Relaxed structures from a DFT study of these cases:
- W on Ga's site with added H near the interface of amorphous SiO2 on amorphous InGaZnO4 (model 2)
- W on Ga's site near the interface of amorphous SiO2 on amorphous InGaZnO4 (model 2)

They can include metastable forms and reference structures, such as a clean host or a free molecule. Learned potentials proposed many of the starting structures, and made any amorphous part.

A periodic cell (Ga19In20O150Si35WZn20, net moment 1 μB), relaxed in r2SCAN:
245
Lattice="11 0 0 0 11 0 0 0 26.7144" pbc="T T T"
O 6.98 1.436 0.142
In 8.415 5.789 0.105
O 3.52 9.029 0.142
In 10.984 9.009 0.051
Zn 9.018 1.128 0.219
O 7.249 3.941 0.531
Zn 10.716 3.488 0.602
O 6.708 6.904 0.731
O 6.784 9.477 0.895
Zn 5.89 0.169 0.99
O 9.731 10.512 0.982
Ga 2.539 10.492 1.084
Zn 2.654 7.539 1.233
O 9.714 7.762 1.259
Zn 2.343 2.532 1.691
O 3.951 6.221 1.683
O 4.213 0.037 1.788
O 9.535 2.373 1.779
O 1.431 9.153 1.801
O 1.017 4.05 1.99
O 1.598 0.828 2.12
O 9.08 5.297 2.095
In 8.478 9.196 2.253
Zn 10.544 0.7 2.437
Zn 10.696 6.538 2.352
In 7.893 3.411 2.576
In 5.714 6.652 2.578
O 3.526 3.298 2.934
O 1.477 6.81 2.94
In 2.833 5.218 3.174
O 6.604 1.965 3.352
O 7.463 7.617 3.451
Ga 4.551 10.237 3.455
O 8.946 10.782 3.539
O 6.742 5.049 3.629
Ga 1.621 8.564 3.63
O 3.525 8.728 3.693
O 6.354 10.151 3.727
In 0.07 3.589 3.78
Ga 8.485 5.957 3.829
Zn 4.806 2.361 3.96
Zn 1.911 0.764 4.168
O 0.193 1.62 4.274
Ga 7.364 0.617 4.405
O 9.149 4.037 4.392
O 4.424 6.233 4.424
O 10.051 6.728 4.419
O 3.826 0.608 4.474
O 0.909 9.987 4.612
Zn 10.098 0.088 5.148
O 1.563 4.609 5.067
Zn 6.86 8.657 5.103
Ga 5.737 5.143 5.313
Ga 3.712 7.69 5.452
O 8.617 1.31 5.648
O 4.601 3.605 5.58
O 1.795 7.766 5.555
O 5 9.001 5.963
Ga 2.789 3.608 6.125
In 0.244 6.312 6.097
O 8.272 9.526 6.116
O 6.165 0.852 6.179
O 6.632 6.726 6.152
O 2.469 1.782 6.434
In 9.07 3.209 6.397
O 7.087 4.235 6.365
In 4.248 0.072 6.511
Ga 1.081 9.454 6.463
O 10.987 10.953 6.936
Zn 6.17 2.617 6.968
O 9.565 5.265 7.137
O 3.974 6.667 7.064
Zn 7.85 0.34 7.286
Ga 7.758 5.772 7.298
O 2.666 9.889 7.305
Ga 0.909 1.439 7.442
O 10.853 8.302 7.446
O 10.881 2.956 7.464
Zn 5.551 7.776 7.501
Ga 9.031 8.781 7.574
O 2.725 4.12 7.893
O 7.987 2.258 8.103
O 1.039 6.12 8.205
Ga 2.917 5.951 8.342
O 8.199 7.319 8.383
O 5.315 3.33 8.535
O 4.429 0.692 8.645
Zn 0.024 4.487 8.646
Zn 3.304 2.422 8.725
O 8.379 10.076 8.787
O 7.141 5.169 9.129
O 5.4 8.748 9.089
O 1.654 1.414 9.157
Ga 0.668 7.823 9.231
In 3.514 9.72 9.205
O 2.604 7.7 9.601
Ga 8.573 2.695 9.769
Ga 8.764 6.182 9.849
W 5.558 4.461 9.904
O 4.087 5.656 9.872
O 0.596 9.598 10.004
Zn 9.885 10.528 9.96
O 9.481 4.394 10.138
O 9.886 1.478 10.219
O 10.34 7.118 10.277
In 7.056 8.953 10.306
Ga 0.61 2.002 10.524
In 5.113 1.176 10.623
O 4 3.069 10.655
O 1.022 3.815 10.813
O 7.287 2.219 11.063
O 3.533 10.664 11.125
Ga 3.635 7.143 11.193
O 7.875 7.108 11.197
O 8.809 9.751 11.508
O 6.144 10.537 11.459
Ga 2.706 3.987 11.601
O 5.977 4.747 11.728
In 1.565 10.151 11.779
Zn 10.571 4.699 11.913
O 5.262 7.818 11.923
O 0.92 1.136 12.101
O 2.947 5.729 12.267
In 9.677 7.968 12.272
O 2.686 8.336 12.34
In 7.767 0.455 12.353
Zn 6.967 3.36 12.739
In 6.708 6.465 12.832
O 10.776 6.309 12.877
In 4.423 9.632 12.856
Zn 1.438 7.095 13.241
O 2.659 3.378 13.337
O 0.304 9.086 13.36
O 6.176 1.797 13.463
O 8.078 4.764 13.522
O 10.354 3.508 13.622
O 2.424 10.559 13.839
O 9.026 0.801 13.858
In 0.968 2.128 13.89
O 8.195 7.612 13.863
In 3.434 5.062 14.277
O 5.546 10.466 14.338
O 5.29 6.186 14.443
Si 1.141 9.893 14.533
Si 9.187 4.148 14.581
Si 5.612 1.006 14.784
O 0.171 0.102 15.057
O 2.154 6.505 15.113
Si 9.526 0.046 15.163
O 4.164 1.604 15.23
O 8.92 9.575 15.347
O 8.295 3.087 15.428
Si 8.176 8.159 15.385
O 4.031 8.221 15.61
O 1.658 2.594 15.711
Si 5.306 7.225 15.727
O 9.839 5.083 15.753
O 6.608 8.137 15.815
O 1.459 8.939 15.792
O 6.598 1.228 16.069
Si 3.171 2.457 16.15
Si 2.528 7.772 16.078
O 3.886 4.022 16.186
O 9.19 0.856 16.511
Si 7.988 1.927 16.507
O 8.913 7.321 16.537
O 5.104 6.248 17
Si 9.395 5.892 17.091
Si 4.649 4.773 17.465
O 3.151 1.951 17.667
O 2.57 7.519 17.657
O 5.909 3.913 17.905
O 8.202 5.146 17.895
O 8.002 2.5 18.014
O 10.562 6.169 18.174
O 0.741 0.79 18.407
Si 7.404 3.897 18.535
O 3.617 4.854 18.676
Si 2.008 1.78 18.791
Si 2.576 7.926 19.225
O 1.392 3.198 19.259
O 9.867 9.775 19.253
O 2.991 9.464 19.477
Si 10.847 0.057 19.563
Si 10.853 6.552 19.731
O 1.121 7.544 19.791
O 2.886 1.093 19.97
O 7.395 3.928 20.143
O 3.634 7.05 20.058
Si 3.784 5.456 20.181
O 9.91 1.14 20.345
O 9.677 7.428 20.44
O 0.123 5.152 20.52
Si 2.553 10.62 20.538
Si 9.281 8.993 20.6
O 0.955 10.522 20.632
Si 1.25 3.989 20.667
O 5.248 5.237 20.745
O 7.688 9.054 20.951
O 2.644 4.73 21.056
Si 6.494 4.46 21.387
Si 9.376 0.595 21.787
O 0.97 2.849 21.777
O 9.811 9.985 21.828
O 7.754 0.542 21.876
O 3.185 10.508 21.989
O 5.884 3.231 22.238
Si 7.227 10.015 22.21
O 7.319 5.489 22.282
O 5.637 9.871 22.303
O 10.018 1.518 22.94
Si 4.401 10.61 23.025
Si 0.448 2.255 23.179
O 4.897 1.097 23.398
O 9.61 4.989 23.402
O 8.81 7.412 23.363
Si 8.257 5.889 23.535
Si 5.323 2.63 23.612
O 7.835 9.742 23.695
O 1.373 1.202 24.012
O 3.963 3.364 24.168
O 0.466 3.474 24.221
O 0.934 5.999 24.271
Si 8.864 8.679 24.375
O 3.884 9.909 24.374
Si 10.771 4.888 24.497
O 6.476 2.833 24.744
O 3.209 7.342 24.79
O 10.305 9.181 24.824
O 7.564 5.65 24.942
Si 2.052 6.365 25.383
O 5.576 8.308 25.437
Si 3.995 8.647 25.366
Si 1.206 1.248 25.641
Si 3.467 3.515 25.7
O 8.153 8.206 25.78
O 2.753 4.949 25.898
O 10.233 4.896 26.046
O 10.786 1.809 26.182
O 2.385 2.347 26.227
O 1.538 10.788 26.241
Si 6.376 2.904 26.367
Si 6.731 8.249 26.536
O 1.299 7.137 26.586
O 4.765 3.17 26.653

A periodic cell (Ga19In20O150Si35WZn20, net moment 1 μB), relaxed in r2SCAN:
245
Lattice="11 0 0 0 11 0 0 0 26.7144" pbc="T T T"
O 6.962 1.433 0.144
In 8.399 5.787 0.105
O 3.509 9.039 0.139
In 10.974 9.012 0.054
Zn 8.998 1.129 0.217
O 7.233 3.942 0.529
Zn 10.694 3.488 0.611
O 6.705 6.913 0.737
O 6.773 9.483 0.902
Zn 5.877 0.174 1.012
O 9.718 10.516 0.98
Ga 2.526 10.499 1.084
Zn 2.645 7.548 1.234
O 9.707 7.766 1.263
Zn 2.318 2.548 1.694
O 3.945 6.234 1.685
O 4.193 0.044 1.798
O 9.505 2.374 1.772
O 1.419 9.16 1.799
O 0.989 4.06 1.999
O 1.576 0.84 2.109
O 9.059 5.306 2.096
Zn 10.687 6.531 2.349
In 8.472 9.199 2.256
Zn 10.518 0.715 2.435
In 7.874 3.422 2.581
In 5.706 6.67 2.584
O 3.512 3.316 2.924
O 1.467 6.816 2.937
In 2.83 5.234 3.186
O 6.571 1.979 3.344
O 7.452 7.636 3.465
Ga 4.524 10.253 3.472
O 8.921 10.792 3.536
O 6.728 5.066 3.636
Ga 1.596 8.569 3.63
O 3.499 8.744 3.697
O 6.327 10.166 3.741
In 0.066 3.612 3.806
Ga 8.472 5.97 3.835
Zn 4.777 2.383 3.974
Zn 1.883 0.761 4.144
O 0.18 1.636 4.271
Ga 7.335 0.636 4.401
O 9.133 4.051 4.389
O 4.413 6.259 4.42
O 10.046 6.729 4.419
O 3.788 0.63 4.481
O 0.879 9.998 4.602
Zn 10.071 0.115 5.142
O 1.554 4.626 5.087
Zn 6.838 8.677 5.125
Ga 5.716 5.167 5.321
Ga 3.685 7.71 5.455
O 1.766 7.786 5.549
O 8.588 1.335 5.625
O 4.569 3.636 5.583
O 4.969 9.022 5.973
In 0.224 6.334 6.116
O 8.239 9.561 6.149
O 6.128 0.883 6.183
Ga 2.772 3.642 6.169
O 6.611 6.753 6.159
In 9.033 3.236 6.39
O 7.055 4.257 6.371
In 4.216 0.096 6.519
O 2.464 1.813 6.495
Ga 1.055 9.471 6.458
O 10.959 10.969 6.921
Zn 6.129 2.646 6.986
O 3.938 6.67 7.046
O 9.522 5.295 7.15
Zn 7.825 0.356 7.278
Ga 7.706 5.795 7.333
O 2.632 9.909 7.309
Ga 0.872 1.454 7.448
O 10.855 2.979 7.441
O 10.832 8.316 7.449
Zn 5.507 7.77 7.508
Ga 9.023 8.823 7.601
O 2.71 4.141 7.944
O 7.977 2.256 8.069
O 1.034 6.128 8.198
Ga 2.942 5.97 8.391
O 8.18 7.369 8.409
O 5.277 3.353 8.553
Zn 10.995 4.511 8.623
O 4.377 0.698 8.651
Zn 3.247 2.417 8.738
O 8.364 10.103 8.825
O 7.095 5.23 9.124
O 5.376 8.756 9.088
O 1.561 1.426 9.185
Ga 0.632 7.82 9.234
In 3.497 9.714 9.202
O 2.567 7.71 9.588
Ga 8.482 2.762 9.741
O 4.258 5.782 9.828
Ga 8.725 6.169 9.839
W 5.596 4.351 10.015
O 0.473 9.587 10.037
O 9.468 4.395 10.124
Zn 9.773 10.579 10.101
O 9.735 1.538 10.343
O 10.335 7.058 10.29
In 7.056 8.925 10.27
In 5.104 1.167 10.6
Ga 0.504 1.997 10.554
O 6.877 2.747 10.74
O 3.987 3.044 10.663
O 1 3.786 10.858
Ga 3.687 7.115 11.149
O 3.527 10.648 11.141
O 7.865 7.08 11.215
O 6.196 10.59 11.365
Ga 2.692 3.95 11.611
O 8.754 9.668 11.61
In 1.537 10.123 11.745
Zn 10.547 4.699 11.896
O 5.75 4.801 11.903
O 5.265 7.868 11.962
O 0.906 1.108 12.11
O 2.934 5.709 12.223
In 9.693 7.907 12.275
O 2.665 8.293 12.291
Zn 6.936 3.392 12.696
In 6.697 6.473 12.84
In 7.548 10.955 12.835
O 10.777 6.272 12.921
In 4.339 9.603 12.883
Zn 1.472 7.021 13.196
O 2.709 3.353 13.35
O 0.306 9.09 13.344
O 6.233 1.824 13.47
O 8.093 4.751 13.502
O 10.361 3.49 13.624
O 9.032 0.752 13.904
In 0.982 2.142 13.874
O 8.179 7.639 13.893
O 2.475 10.496 13.85
In 3.54 5.053 14.215
O 5.736 10.498 14.218
O 5.334 6.214 14.481
Si 1.161 9.851 14.521
Si 9.194 4.138 14.571
Si 5.668 1.044 14.79
O 0.22 0.071 15.078
O 2.235 6.469 15.081
Si 9.585 0.034 15.218
O 4.193 1.527 15.24
O 8.311 3.08 15.434
Si 8.189 8.153 15.427
O 8.923 9.581 15.402
O 4.055 8.242 15.632
O 1.688 2.542 15.702
O 9.843 5.073 15.747
Si 5.327 7.237 15.769
O 1.458 8.879 15.77
O 6.626 8.155 15.885
O 6.646 1.21 16.079
Si 3.2 2.429 16.139
Si 2.55 7.735 16.062
O 3.938 3.981 16.158
O 9.251 0.87 16.549
Si 8.036 1.928 16.525
O 8.941 7.309 16.557
O 5.105 6.236 17.019
Si 9.415 5.871 17.096
Si 4.663 4.747 17.454
O 2.573 7.486 17.643
O 3.175 1.938 17.661
O 5.93 3.9 17.909
O 8.216 5.138 17.901
O 8.026 2.496 18.03
O 10.586 6.138 18.175
O 0.76 0.768 18.393
Si 7.42 3.891 18.548
O 3.619 4.816 18.656
Si 2.026 1.76 18.78
Si 2.586 7.902 19.208
O 9.874 9.759 19.241
O 1.402 3.173 19.253
Si 10.862 0.038 19.548
O 3.007 9.439 19.459
Si 10.868 6.534 19.731
O 1.135 7.527 19.785
O 2.902 1.068 19.957
O 3.646 7.022 20.032
O 7.414 3.918 20.155
Si 3.792 5.429 20.158
O 9.931 1.126 20.329
O 9.69 7.413 20.433
O 0.136 5.134 20.521
Si 2.566 10.594 20.522
Si 9.291 8.979 20.592
O 0.968 10.494 20.613
Si 1.261 3.967 20.661
O 5.26 5.215 20.713
O 7.698 9.039 20.945
O 2.659 4.707 21.043
Si 6.498 4.454 21.388
O 7.763 0.533 21.848
Si 9.386 0.586 21.769
O 0.983 2.832 21.774
O 9.822 9.976 21.815
O 3.192 10.482 21.976
O 5.88 3.232 22.241
Si 7.235 10.01 22.197
O 7.306 5.496 22.283
O 5.645 9.867 22.294
O 10.017 1.513 22.924
Si 4.404 10.602 23.016
Si 0.445 2.25 23.175
O 4.89 1.094 23.379
O 9.596 4.992 23.402
O 8.8 7.417 23.363
Si 8.245 5.895 23.536
Si 5.313 2.626 23.61
O 7.842 9.752 23.686
O 1.364 1.2 24.015
O 3.951 3.355 24.166
O 0.453 3.474 24.21
O 0.922 5.999 24.274
Si 8.859 8.683 24.375
O 3.887 9.907 24.366
Si 10.759 4.887 24.497
O 6.463 2.826 24.745
O 3.197 7.347 24.79
O 10.303 9.178 24.824
O 7.549 5.657 24.942
Si 2.042 6.368 25.384
O 5.567 8.308 25.443
Si 3.987 8.65 25.367
Si 1.191 1.251 25.644
Si 3.454 3.514 25.699
O 8.143 8.219 25.78
O 2.746 4.952 25.894
O 10.219 4.893 26.045
O 10.769 1.813 26.18
O 2.367 2.353 26.228
O 1.526 10.79 26.241
Si 6.361 2.901 26.369
Si 6.723 8.257 26.541
O 1.29 7.138 26.588
O 4.751 3.169 26.652

A periodic cell (Ga19In20O150Si35WZn20, charge +2, net moment 1 μB), relaxed in r2SCAN:
245
Lattice="11 0 0 0 11 0 0 0 26.7144" pbc="T T T"
In 8.272 5.661 0.026
O 1.312 6.957 0.078
O 3.593 9.13 0.136
In 10.983 9.105 0.086
Zn 8.951 1.137 0.211
O 6.943 1.363 0.179
Zn 10.664 3.421 0.569
O 7.214 3.869 0.559
O 6.655 6.854 0.708
O 6.802 9.433 0.89
Zn 5.851 0.078 1.01
O 9.721 10.572 0.997
Ga 2.547 10.56 1.098
Zn 2.791 7.679 1.21
O 9.884 7.859 1.379
Zn 0.016 6.29 1.647
Zn 2.311 2.623 1.681
O 9.491 2.386 1.777
O 3.909 6.286 1.759
O 1.525 9.142 1.802
O 4.193 0.073 1.858
O 0.932 4.167 1.924
O 9.11 5.374 2.039
O 1.565 0.89 2.091
In 8.531 9.237 2.232
Zn 10.491 0.76 2.465
In 7.919 3.465 2.649
In 5.72 6.702 2.594
O 3.367 3.359 3.063
O 1.21 6.74 3.169
In 2.805 5.34 3.282
O 6.57 2.068 3.416
O 7.485 7.715 3.365
Ga 4.508 10.268 3.533
O 6.801 5.138 3.618
Ga 1.571 8.52 3.623
O 8.916 10.834 3.553
Ga 8.554 6.108 3.69
O 3.49 8.736 3.739
In 0.151 3.607 3.787
O 6.317 10.226 3.767
Zn 4.755 2.427 3.981
Zn 1.883 0.718 4.099
O 0.219 1.639 4.3
Ga 7.335 0.696 4.425
O 9.254 4.088 4.381
O 4.438 6.282 4.448
O 3.769 0.657 4.522
O 0.884 9.954 4.599
Zn 6.881 8.746 5.083
Zn 10.068 0.111 5.165
O 1.576 4.627 5.17
O 9.415 6.751 5.211
Ga 5.803 5.232 5.328
Ga 3.741 7.748 5.502
O 8.614 1.374 5.645
O 4.663 3.689 5.636
O 1.815 7.77 5.631
O 6.639 6.882 6.009
O 4.987 9.087 6.011
O 6.137 0.977 6.224
Ga 2.853 3.659 6.213
In 0.328 6.304 6.181
O 8.255 9.64 6.165
In 9.14 3.234 6.429
O 7.227 4.432 6.371
Ga 1.113 9.46 6.469
In 4.25 0.142 6.566
O 2.584 1.839 6.634
Ga 8.238 6.092 6.65
O 0.01 10.95 6.907
Zn 6.215 2.796 6.979
O 4.04 6.685 7.084
Zn 7.811 0.388 7.292
O 9.776 5.174 7.28
O 2.659 9.947 7.366
Ga 0.95 1.385 7.498
Zn 5.668 7.756 7.486
O 10.888 8.331 7.484
O 10.895 2.866 7.574
Ga 9.088 8.856 7.57
O 2.704 4.17 7.984
O 7.958 2.294 8.077
O 8.26 7.264 8.182
O 1.123 6.177 8.285
Ga 2.995 6.003 8.386
O 5.239 3.396 8.566
O 4.423 0.671 8.745
Zn 3.272 2.393 8.734
Zn 0.189 4.446 8.68
O 8.408 10.064 8.832
O 5.444 8.683 9.093
In 3.603 9.697 9.229
O 1.612 1.359 9.251
Ga 0.669 7.848 9.258
O 6.98 5.256 9.371
Ga 8.749 6.193 9.694
O 2.645 7.752 9.652
Ga 8.462 2.774 9.752
O 4.241 5.699 9.874
W 5.602 4.393 10.023
O 9.393 4.417 10.127
O 0.486 9.596 10.073
Zn 9.776 10.579 10.138
O 10.318 7.092 10.243
In 7.082 8.991 10.277
O 9.702 1.543 10.37
Ga 0.485 1.974 10.539
In 5.009 1.166 10.736
O 6.811 2.816 10.726
O 3.966 3.016 10.688
O 0.96 3.791 10.773
O 7.85 7.111 11.101
Ga 3.646 7.128 11.216
O 3.604 10.542 11.249
O 6.375 10.76 11.196
Ga 2.634 3.924 11.591
O 8.753 9.668 11.627
In 1.558 10.129 11.76
Zn 10.452 4.67 11.861
O 5.689 4.787 11.925
O 5.221 7.89 12.003
O 0.914 1.114 12.103
O 2.895 5.678 12.201
In 9.679 7.893 12.23
O 2.594 8.242 12.378
Zn 6.909 3.4 12.727
In 6.701 6.474 12.765
In 7.534 10.957 12.825
O 10.725 6.241 12.877
In 4.21 9.464 13.124
Zn 1.413 6.934 13.232
O 2.648 3.33 13.322
O 0.234 9.111 13.293
O 6.125 1.827 13.387
O 8.089 4.759 13.441
O 10.336 3.489 13.588
O 8.153 7.623 13.83
O 9.004 0.787 13.874
In 0.925 2.123 13.884
O 2.406 10.476 13.883
In 3.532 4.997 14.192
O 5.709 10.509 14.159
O 5.317 6.167 14.408
Si 9.176 4.152 14.54
Si 1.069 9.816 14.509
Si 5.606 1.058 14.741
O 0.159 0.046 15.08
O 2.211 6.396 15.068
Si 9.522 0.039 15.192
O 4.127 1.505 15.2
O 8.83 9.594 15.316
O 8.272 3.092 15.378
Si 8.141 8.145 15.366
O 4.002 8.219 15.458
O 1.642 2.532 15.694
O 9.817 5.087 15.711
Si 5.284 7.207 15.68
O 1.377 8.792 15.709
O 6.567 8.143 15.79
O 6.599 1.243 16.005
Si 2.515 7.697 16.009
Si 3.155 2.411 16.129
O 3.902 3.959 16.127
O 9.184 0.87 16.517
Si 7.988 1.948 16.481
O 8.895 7.318 16.501
O 5.019 6.242 16.94
Si 9.387 5.89 17.065
Si 4.621 4.75 17.421
O 3.149 1.927 17.647
O 2.623 7.52 17.585
O 5.91 3.933 17.849
O 8.195 5.151 17.871
O 7.984 2.51 17.98
O 10.56 6.17 18.133
O 0.739 0.776 18.397
Si 7.391 3.906 18.511
O 3.6 4.818 18.637
Si 2.009 1.76 18.784
Si 2.606 7.912 19.165
O 1.396 3.176 19.255
O 9.862 9.771 19.253
O 3.01 9.451 19.414
Si 10.856 0.042 19.563
Si 10.868 6.544 19.693
O 1.152 7.516 19.715
O 2.896 1.073 19.952
O 3.667 7.031 19.986
O 7.375 3.898 20.114
Si 3.782 5.437 20.142
O 9.934 1.128 20.36
O 9.716 7.423 20.43
O 0.118 5.142 20.482
Si 2.572 10.589 20.497
Si 9.306 8.981 20.607
O 0.976 10.483 20.606
Si 1.247 3.985 20.652
O 5.237 5.196 20.719
O 2.637 4.741 21.028
O 7.719 9.019 20.982
Si 6.495 4.447 21.364
Si 9.396 0.58 21.8
O 0.973 2.873 21.793
O 9.841 9.972 21.838
O 7.775 0.51 21.912
O 3.223 10.456 21.938
O 7.356 5.5 22.201
Si 7.261 9.978 22.24
O 5.917 3.243 22.272
O 5.673 9.819 22.332
O 10.026 1.519 22.951
Si 4.418 10.577 22.989
Si 0.45 2.263 23.183
O 4.903 1.069 23.356
O 9.61 4.957 23.415
O 8.846 7.374 23.381
Si 8.253 5.863 23.489
Si 5.335 2.592 23.611
O 7.864 9.699 23.735
O 1.371 1.199 24.017
O 3.966 3.306 24.184
O 0.473 3.47 24.253
O 3.866 9.879 24.332
O 0.917 6.003 24.383
Si 8.89 8.63 24.4
Si 10.757 4.877 24.52
O 6.46 2.762 24.781
O 7.485 5.593 24.857
O 3.158 7.344 24.939
O 10.327 9.142 24.861
O 5.59 8.3 25.42
Si 4.013 8.664 25.362
Si 2.054 6.295 25.493
Si 1.176 1.229 25.636
Si 3.466 3.446 25.707
O 8.182 8.113 25.809
O 2.785 4.888 25.936
O 10.186 4.89 26.072
O 10.745 1.776 26.169
O 2.353 2.315 26.252
O 1.51 10.77 26.257
Si 6.342 2.821 26.398
Si 6.739 8.211 26.526
O 4.735 3.088 26.694

A periodic cell (Ga19In20O150Si35WZn20, charge +3), relaxed in r2SCAN:
245
Lattice="11 0 0 0 11 0 0 0 26.7144" pbc="T T T"
In 8.273 5.646 0.01
O 1.315 6.948 0.091
O 3.615 9.134 0.142
In 10.986 9.108 0.091
Zn 8.964 1.149 0.213
O 6.956 1.361 0.196
Zn 10.686 3.429 0.568
O 7.228 3.859 0.571
O 6.661 6.837 0.715
O 6.802 9.416 0.893
Zn 5.846 0.057 0.972
O 9.722 10.579 1.001
Ga 2.56 10.556 1.1
Zn 2.807 7.677 1.194
O 9.909 7.882 1.422
Zn 0.026 6.301 1.649
Zn 2.34 2.614 1.675
O 9.527 2.4 1.805
O 3.912 6.283 1.767
O 1.546 9.137 1.809
O 4.207 0.075 1.861
O 0.961 4.168 1.933
O 9.126 5.38 2.042
O 1.579 0.887 2.103
In 8.53 9.248 2.232
Zn 10.511 0.751 2.459
In 5.727 6.69 2.593
In 7.936 3.47 2.654
O 3.365 3.347 3.086
O 1.21 6.733 3.196
In 2.804 5.331 3.278
O 6.59 2.082 3.444
O 7.484 7.721 3.367
Ga 4.524 10.268 3.531
O 6.82 5.141 3.624
Ga 1.589 8.516 3.619
O 8.933 10.835 3.559
Ga 8.565 6.13 3.677
In 0.151 3.582 3.763
O 3.508 8.735 3.755
O 6.331 10.227 3.782
Zn 4.769 2.424 3.987
Zn 1.903 0.711 4.101
O 0.243 1.633 4.325
Ga 7.356 0.696 4.425
O 9.276 4.077 4.393
O 4.449 6.272 4.45
O 3.786 0.65 4.532
O 0.907 9.943 4.608
Zn 6.89 8.745 5.088
Zn 10.088 0.107 5.166
O 1.575 4.615 5.174
O 9.433 6.752 5.203
Ga 5.818 5.228 5.33
Ga 3.759 7.74 5.504
O 4.672 3.689 5.644
O 8.627 1.362 5.657
O 1.832 7.758 5.65
O 6.656 6.876 6.009
O 5.001 9.077 6.028
O 6.146 0.972 6.244
Ga 2.861 3.654 6.21
In 0.346 6.298 6.168
O 8.266 9.632 6.172
In 9.155 3.224 6.428
O 7.244 4.425 6.374
Ga 1.132 9.452 6.473
In 4.266 0.132 6.573
O 2.603 1.835 6.643
Ga 8.259 6.082 6.637
O 0.028 10.941 6.91
Zn 6.227 2.793 6.984
O 4.059 6.672 7.086
Zn 7.823 0.379 7.295
O 9.81 5.169 7.258
O 2.675 9.942 7.378
Ga 0.964 1.377 7.498
Zn 5.687 7.741 7.488
O 10.902 8.328 7.487
O 10.901 2.85 7.585
Ga 9.102 8.844 7.57
O 2.694 4.164 7.982
O 7.968 2.29 8.077
O 8.277 7.248 8.172
O 1.139 6.181 8.29
Ga 3.007 5.995 8.381
O 5.231 3.387 8.563
Zn 3.285 2.383 8.728
Zn 0.223 4.438 8.664
O 4.434 0.657 8.766
O 8.423 10.048 8.836
O 5.457 8.666 9.098
In 3.624 9.691 9.238
O 1.626 1.35 9.251
Ga 0.677 7.848 9.259
O 6.98 5.25 9.362
Ga 8.753 6.187 9.693
O 2.655 7.764 9.656
Ga 8.467 2.768 9.751
O 4.232 5.687 9.877
W 5.606 4.384 10.02
O 9.396 4.413 10.12
O 0.493 9.596 10.078
Zn 9.78 10.574 10.148
O 10.316 7.099 10.237
In 7.092 8.988 10.273
O 9.711 1.539 10.366
Ga 0.493 1.968 10.531
O 6.811 2.811 10.719
O 3.971 2.999 10.693
In 5.003 1.159 10.766
O 0.968 3.785 10.76
O 7.843 7.105 11.091
Ga 3.645 7.115 11.22
O 6.4 10.774 11.163
O 3.616 10.522 11.262
Ga 2.638 3.913 11.591
O 8.746 9.656 11.626
In 1.566 10.123 11.764
Zn 10.452 4.655 11.854
O 5.688 4.778 11.916
O 5.215 7.883 12.008
O 0.921 1.11 12.095
O 2.895 5.665 12.201
In 9.673 7.882 12.23
O 2.585 8.225 12.377
Zn 6.907 3.388 12.732
In 6.697 6.46 12.761
In 7.518 10.94 12.822
O 10.723 6.23 12.863
Zn 1.407 6.918 13.237
In 4.187 9.42 13.166
O 6.079 1.816 13.347
O 2.639 3.318 13.318
O 0.224 9.103 13.275
O 8.091 4.752 13.416
O 10.334 3.484 13.575
O 8.988 0.789 13.849
O 8.145 7.609 13.816
In 0.914 2.111 13.882
O 2.392 10.46 13.878
O 5.696 10.503 14.133
In 3.513 4.978 14.205
O 5.301 6.149 14.392
Si 9.173 4.151 14.528
Si 1.049 9.805 14.501
Si 5.582 1.055 14.718
O 0.139 0.041 15.056
O 2.2 6.386 15.066
Si 9.501 0.038 15.171
O 4.104 1.491 15.187
O 8.8 9.596 15.276
O 8.26 3.09 15.351
Si 8.129 8.137 15.353
O 3.989 8.21 15.42
O 1.628 2.523 15.688
O 9.806 5.09 15.697
Si 5.269 7.191 15.663
O 1.357 8.778 15.695
O 6.552 8.128 15.764
O 6.588 1.247 15.967
Si 2.503 7.692 16.004
Si 3.139 2.395 16.13
O 3.887 3.944 16.122
O 9.166 0.868 16.494
Si 7.974 1.951 16.462
O 8.892 7.322 16.486
O 4.99 6.234 16.921
Si 9.379 5.891 17.058
Si 4.606 4.741 17.419
O 3.136 1.912 17.644
O 2.631 7.534 17.577
O 5.901 3.932 17.833
O 8.181 5.151 17.851
O 7.971 2.511 17.959
O 10.549 6.169 18.126
O 0.731 0.767 18.406
Si 7.381 3.906 18.499
O 3.59 4.81 18.636
Si 2.001 1.75 18.792
Si 2.607 7.91 19.165
O 1.393 3.168 19.258
O 9.859 9.765 19.265
O 3.009 9.447 19.422
Si 10.853 0.035 19.577
Si 10.864 6.537 19.69
O 1.153 7.504 19.702
O 2.895 1.068 19.956
O 3.671 7.024 19.977
O 7.368 3.894 20.1
Si 3.777 5.431 20.143
O 9.932 1.12 20.377
O 9.717 7.415 20.434
O 0.11 5.134 20.475
Si 2.572 10.584 20.505
Si 9.306 8.972 20.619
O 0.976 10.477 20.617
Si 1.241 3.981 20.653
O 5.23 5.182 20.722
O 2.628 4.741 21.029
O 7.721 9.008 20.998
Si 6.497 4.441 21.359
Si 9.399 0.569 21.818
O 0.97 2.873 21.799
O 7.779 0.5 21.938
O 9.843 9.96 21.853
O 3.225 10.458 21.946
O 7.364 5.494 22.19
O 5.933 3.238 22.279
O 5.675 9.811 22.343
Si 7.264 9.967 22.256
O 10.035 1.507 22.969
Si 4.423 10.575 22.994
Si 0.455 2.258 23.189
O 4.911 1.065 23.368
O 9.612 4.942 23.419
O 8.858 7.359 23.39
Si 8.255 5.851 23.482
Si 5.347 2.588 23.615
O 7.862 9.68 23.753
O 1.383 1.198 24.027
O 3.98 3.306 24.192
O 0.479 3.463 24.266
O 3.873 9.878 24.34
O 0.92 5.999 24.39
Si 8.897 8.614 24.407
Si 10.762 4.87 24.521
O 6.468 2.754 24.792
O 7.479 5.579 24.848
O 10.332 9.132 24.872
O 3.158 7.343 24.956
O 5.597 8.284 25.424
Si 4.023 8.66 25.362
Si 2.056 6.288 25.5
Si 1.186 1.228 25.643
Si 3.478 3.445 25.712
O 8.197 8.088 25.824
O 2.789 4.883 25.948
O 10.192 4.891 26.078
O 10.759 1.777 26.188
O 2.366 2.311 26.266
O 1.514 10.768 26.269
Si 6.349 2.815 26.407
Si 6.746 8.193 26.528
O 4.744 3.088 26.708
